Relaxed structures: Ac2Lu2Te5S

Biaxial strain was applied to Ac2Lu2Te5S in the (010) plane. Positive strain is tensile. Indices refer to the conventional cell of the ordered crystal (Cm). The atoms and the rest of the lattice relaxed, so that the only stress is the imposed one.

Ac2Lu2Te5S (Cm), relaxed in r2SCAN (our DFT code):
{"group": "Cm", "cell": {"a": 13.959, "b": 4.307, "c": 10.982, "beta": 91.73}, "sites": [["Ac", "2a", 0.2439, 0, 0.2557], ["Ac", "2a", 0.2584, 0.5, 0.7657], ["Lu", "2a", 0.4868, 0.5, 0.9915], ["Lu", "2a", 0.498, 0.5, 0.5009], ["S", "2a", 0.3721, 0, 0.9275], ["Te", "2a", 0.0787, 0, 0.7524], ["Te", "2a", 0.1412, 0.5, 0.4495], ["Te", "2a", 0.1412, 0.5, 0.0531], ["Te", "2a", 0.3568, 0, 0.5586], ["Te", "2a", 0.4229, 0.5, 0.2451]]}

Ac2Lu2Te5S (Cm), relaxed in BEEF-vdW (VASP):
{"group": "Cm", "cell": {"a": 14.077, "b": 4.328, "c": 11.07, "beta": 91.88}, "sites": [["Ac", "2a", 0.2431, 0, 0.2568], ["Ac", "2a", 0.2587, 0.5, 0.7657], ["Lu", "2a", 0.4865, 0.5, 0.9914], ["Lu", "2a", 0.4978, 0.5, 0.5009], ["S", "2a", 0.3722, 0, 0.9255], ["Te", "2a", 0.0801, 0, 0.7526], ["Te", "2a", 0.1419, 0.5, 0.4506], ["Te", "2a", 0.1424, 0.5, 0.0532], ["Te", "2a", 0.3558, 0, 0.5585], ["Te", "2a", 0.4215, 0.5, 0.2449]]}

Ac2Lu2Te5S (Cm), -0.8% biaxial strain in the (010) plane, relaxed in r2SCAN (our DFT code):
{"group": "Cm", "cell": {"a": 13.848, "b": 4.329, "c": 10.893, "beta": 91.72}, "sites": [["Ac", "2a", 0.2442, 0, 0.2544], ["Ac", "2a", 0.2584, 0.5, 0.765], ["Lu", "2a", 0.4863, 0.5, 0.9918], ["Lu", "2a", 0.4985, 0.5, 0.501], ["S", "2a", 0.371, 0, 0.929], ["Te", "2a", 0.0786, 0, 0.7527], ["Te", "2a", 0.1409, 0.5, 0.0527], ["Te", "2a", 0.1418, 0.5, 0.4494], ["Te", "2a", 0.357, 0, 0.5585], ["Te", "2a", 0.4234, 0.5, 0.2455]]}

Ac2Lu2Te5S (Cm), -0.8% biaxial strain in the (010) plane, relaxed in PBEsol (our DFT code):
{"group": "Cm", "cell": {"a": 13.492, "b": 4.271, "c": 10.793, "beta": 91.6}, "sites": [["Ac", "2a", 0.2435, 0, 0.2522], ["Ac", "2a", 0.2596, 0.5, 0.7639], ["Lu", "2a", 0.4844, 0.5, 0.9928], ["Lu", "2a", 0.4994, 0.5, 0.5019], ["S", "2a", 0.3681, 0, 0.9298], ["Te", "2a", 0.0765, 0, 0.7536], ["Te", "2a", 0.1417, 0.5, 0.0505], ["Te", "2a", 0.1452, 0.5, 0.4513], ["Te", "2a", 0.3551, 0, 0.5568], ["Te", "2a", 0.4265, 0.5, 0.2472]]}

Ac2Lu2Te5S (Cm), -0.8% biaxial strain in the (010) plane, relaxed in HSE06 (our DFT code):
{"group": "Cm", "cell": {"a": 13.846, "b": 4.318, "c": 10.884, "beta": 92.15}, "sites": [["Ac", "2a", 0.2429, 0, 0.2571], ["Ac", "2a", 0.2587, 0.5, 0.7639], ["Lu", "2a", 0.4866, 0.5, 0.9916], ["Lu", "2a", 0.498, 0.5, 0.5013], ["S", "2a", 0.3713, 0, 0.9253], ["Te", "2a", 0.08, 0, 0.7533], ["Te", "2a", 0.1422, 0.5, 0.0532], ["Te", "2a", 0.1428, 0.5, 0.452], ["Te", "2a", 0.3557, 0, 0.5574], ["Te", "2a", 0.4218, 0.5, 0.2451]]}

Ac2Lu2Te5S (Cm), -1.6% biaxial strain in the (010) plane, relaxed in r2SCAN (our DFT code):
{"group": "Cm", "cell": {"a": 13.736, "b": 4.352, "c": 10.805, "beta": 91.72}, "sites": [["Ac", "2a", 0.2445, 0, 0.253], ["Ac", "2a", 0.2584, 0.5, 0.7643], ["Lu", "2a", 0.4857, 0.5, 0.9921], ["Lu", "2a", 0.499, 0.5, 0.5012], ["S", "2a", 0.3698, 0, 0.9305], ["Te", "2a", 0.0786, 0, 0.7531], ["Te", "2a", 0.1405, 0.5, 0.0524], ["Te", "2a", 0.1424, 0.5, 0.4492], ["Te", "2a", 0.3573, 0, 0.5583], ["Te", "2a", 0.4237, 0.5, 0.2459]]}

Ac2Lu2Te5S (Cm), -1.6% biaxial strain in the (010) plane, relaxed in PBEsol (our DFT code):
{"group": "Cm", "cell": {"a": 13.383, "b": 4.295, "c": 10.706, "beta": 91.6}, "sites": [["Ac", "2a", 0.2438, 0, 0.2505], ["Ac", "2a", 0.2598, 0.5, 0.7633], ["Lu", "2a", 0.0001, 0, 0.5022], ["Lu", "2a", 0.4836, 0.5, 0.9932], ["S", "2a", 0.3668, 0, 0.9315], ["Te", "2a", 0.0767, 0, 0.7542], ["Te", "2a", 0.1411, 0.5, 0.0501], ["Te", "2a", 0.1458, 0.5, 0.4506], ["Te", "2a", 0.3555, 0, 0.5566], ["Te", "2a", 0.4269, 0.5, 0.2477]]}

Ac2Lu2Te5S (Cm), -1.6% biaxial strain in the (010) plane, relaxed in HSE06 (our DFT code):
{"group": "Cm", "cell": {"a": 13.734, "b": 4.341, "c": 10.797, "beta": 92.15}, "sites": [["Ac", "2a", 0.2432, 0, 0.2556], ["Ac", "2a", 0.2588, 0.5, 0.7633], ["Lu", "2a", 0.486, 0.5, 0.9919], ["Lu", "2a", 0.4985, 0.5, 0.5015], ["S", "2a", 0.3702, 0, 0.9269], ["Te", "2a", 0.08, 0, 0.7537], ["Te", "2a", 0.1419, 0.5, 0.0527], ["Te", "2a", 0.1433, 0.5, 0.4516], ["Te", "2a", 0.356, 0, 0.5573], ["Te", "2a", 0.4221, 0.5, 0.2455]]}

Ac2Lu2Te5S (Cm), -2.4% biaxial strain in the (010) plane, relaxed in r2SCAN (our DFT code):
{"group": "Cm", "cell": {"a": 13.625, "b": 4.377, "c": 10.717, "beta": 91.72}, "sites": [["Ac", "2a", 0.2447, 0, 0.2515], ["Ac", "2a", 0.2586, 0.5, 0.7636], ["Lu", "2a", 0.485, 0.5, 0.9924], ["Lu", "2a", 0.4996, 0.5, 0.5014], ["S", "2a", 0.3686, 0, 0.9321], ["Te", "2a", 0.0788, 0, 0.7536], ["Te", "2a", 0.1401, 0.5, 0.0521], ["Te", "2a", 0.143, 0.5, 0.4488], ["Te", "2a", 0.3577, 0, 0.5581], ["Te", "2a", 0.4239, 0.5, 0.2464]]}

Ac2Lu2Te5S (Cm), -2.4% biaxial strain in the (010) plane, relaxed in PBEsol (our DFT code):
{"group": "Cm", "cell": {"a": 13.274, "b": 4.322, "c": 10.619, "beta": 91.6}, "sites": [["Ac", "2a", 0.244, 0, 0.2487], ["Ac", "2a", 0.2601, 0.5, 0.7625], ["Lu", "2a", 0.0009, 0, 0.5027], ["Lu", "2a", 0.4826, 0.5, 0.9936], ["S", "2a", 0.3654, 0, 0.9332], ["Te", "2a", 0.0771, 0, 0.7549], ["Te", "2a", 0.1404, 0.5, 0.0498], ["Te", "2a", 0.1463, 0.5, 0.4498], ["Te", "2a", 0.3561, 0, 0.5563], ["Te", "2a", 0.427, 0.5, 0.2484]]}

Ac2Lu2Te5S (Cm), -2.4% biaxial strain in the (010) plane, relaxed in BEEF-vdW (VASP):
{"group": "Cm", "cell": {"a": 13.74, "b": 4.397, "c": 10.804, "beta": 91.87}, "sites": [["Ac", "2a", 0.2437, 0, 0.2528], ["Ac", "2a", 0.259, 0.5, 0.7636], ["Lu", "2a", 0.4849, 0.5, 0.9921], ["Lu", "2a", 0.4993, 0.5, 0.5016], ["S", "2a", 0.3688, 0, 0.9298], ["Te", "2a", 0.0801, 0, 0.7538], ["Te", "2a", 0.1412, 0.5, 0.0522], ["Te", "2a", 0.1436, 0.5, 0.4499], ["Te", "2a", 0.3567, 0, 0.5579], ["Te", "2a", 0.4226, 0.5, 0.2462]]}

Ac2Lu2Te5S (Cm), -2.4% biaxial strain in the (010) plane, relaxed in HSE06 (our DFT code):
{"group": "Cm", "cell": {"a": 13.622, "b": 4.365, "c": 10.709, "beta": 92.15}, "sites": [["Ac", "2a", 0.2434, 0, 0.2541], ["Ac", "2a", 0.259, 0.5, 0.7627], ["Lu", "2a", 0.4854, 0.5, 0.9922], ["Lu", "2a", 0.4991, 0.5, 0.5017], ["S", "2a", 0.369, 0, 0.9285], ["Te", "2a", 0.0802, 0, 0.7542], ["Te", "2a", 0.1415, 0.5, 0.0523], ["Te", "2a", 0.1438, 0.5, 0.451], ["Te", "2a", 0.3563, 0, 0.5573], ["Te", "2a", 0.4223, 0.5, 0.2459]]}

Ac2Lu2Te5S (Cm), -2.4% biaxial strain in the (010) plane, other dimensions held, relaxed in r2SCAN (our DFT code):
{"group": "Cm", "cell": {"a": 13.625, "b": 4.307, "c": 10.717, "beta": 91.72}, "sites": [["Ac", "2a", 0.245, 0, 0.2514], ["Ac", "2a", 0.2585, 0.5, 0.7639], ["Lu", "2a", 0.485, 0.5, 0.9924], ["Lu", "2a", 0.4996, 0.5, 0.5013], ["S", "2a", 0.3679, 0, 0.9324], ["Te", "2a", 0.0776, 0, 0.7535], ["Te", "2a", 0.1405, 0.5, 0.0515], ["Te", "2a", 0.1435, 0.5, 0.4492], ["Te", "2a", 0.3571, 0, 0.558], ["Te", "2a", 0.4253, 0.5, 0.2463]]}

Ac2Lu2Te5S (Cm), -2.4% biaxial strain in the (010) plane, other dimensions held, relaxed in PBEsol (our DFT code):
{"group": "Cm", "cell": {"a": 13.274, "b": 4.248, "c": 10.619, "beta": 91.6}, "sites": [["Ac", "2a", 0.2447, 0, 0.2485], ["Ac", "2a", 0.2598, 0.5, 0.7628], ["Lu", "2a", 0.001, 0, 0.5026], ["Lu", "2a", 0.4825, 0.5, 0.9937], ["S", "2a", 0.3643, 0, 0.934], ["Te", "2a", 0.0755, 0, 0.7548], ["Te", "2a", 0.1408, 0.5, 0.049], ["Te", "2a", 0.147, 0.5, 0.4501], ["Te", "2a", 0.3555, 0, 0.5561], ["Te", "2a", 0.4289, 0.5, 0.2484]]}

Ac2Lu2Te5S (Cm), -2.4% biaxial strain in the (010) plane, other dimensions held, relaxed in HSE06 (our DFT code):
{"group": "Cm", "cell": {"a": 13.622, "b": 4.297, "c": 10.709, "beta": 92.15}, "sites": [["Ac", "2a", 0.2437, 0, 0.254], ["Ac", "2a", 0.2589, 0.5, 0.763], ["Lu", "2a", 0.4854, 0.5, 0.9922], ["Lu", "2a", 0.4991, 0.5, 0.5016], ["S", "2a", 0.3682, 0, 0.929], ["Te", "2a", 0.079, 0, 0.754], ["Te", "2a", 0.1419, 0.5, 0.0517], ["Te", "2a", 0.1443, 0.5, 0.4514], ["Te", "2a", 0.3558, 0, 0.5572], ["Te", "2a", 0.4237, 0.5, 0.2459]]}
